Relaxed surfaces of CsRbCuAs (Pmn21)

Miller indices refer to the conventional cell with roughly a = 10.8 Å, b = 8.4 Å, c = 6.5 Å. A slab's termination, or an adsorbate's site, needn't be the most stable one. Unless it was free, the lattice is the bulk crystal's, which may come from another functional.

A (101) slab (8 As, 8 Cs, 8 Cu and 8 Rb atoms), relaxed in r2SCAN with the first 12 atoms held:
32
Lattice="8.5428 0 0 0 12.5185 0 0 0 25.5444" pbc="T T F"
As 7.769 1.942 10.728
As 0.774 8.201 10.728
Cs 3.104 5.452 11.717
Cs 5.438 11.711 11.717
Rb 7.419 5.365 11.943
Rb 1.124 11.625 11.943
Cs 5.438 2.468 13.602
Cs 3.104 8.727 13.602
Rb 1.124 2.316 13.79
Rb 7.419 8.575 13.79
As 5.068 5.897 14.731
As 3.474 12.157 14.731
Cs 5.239 5.73 7.958
Cs 3.304 11.99 7.958
Rb 0.917 5.082 8.578
Rb 7.625 11.341 8.578
As 3.499 2.817 9.298
As 5.044 9.076 9.298
Cu 5.681 2.375 9.852
Cu 2.862 8.634 9.852
Cu 1.41 2.169 10.027
Cu 7.133 8.429 10.027
Cu 2.865 5.59 15.431
Cu 5.677 11.85 15.431
Cu 7.142 5.369 15.596
Cu 1.401 11.628 15.596
As 0.783 4.82 16.085
As 7.76 11.079 16.085
Cs 3.723 2.891 17.117
Cs 4.819 9.151 17.117
Rb 8.036 1.722 17.316
Rb 0.506 7.981 17.316
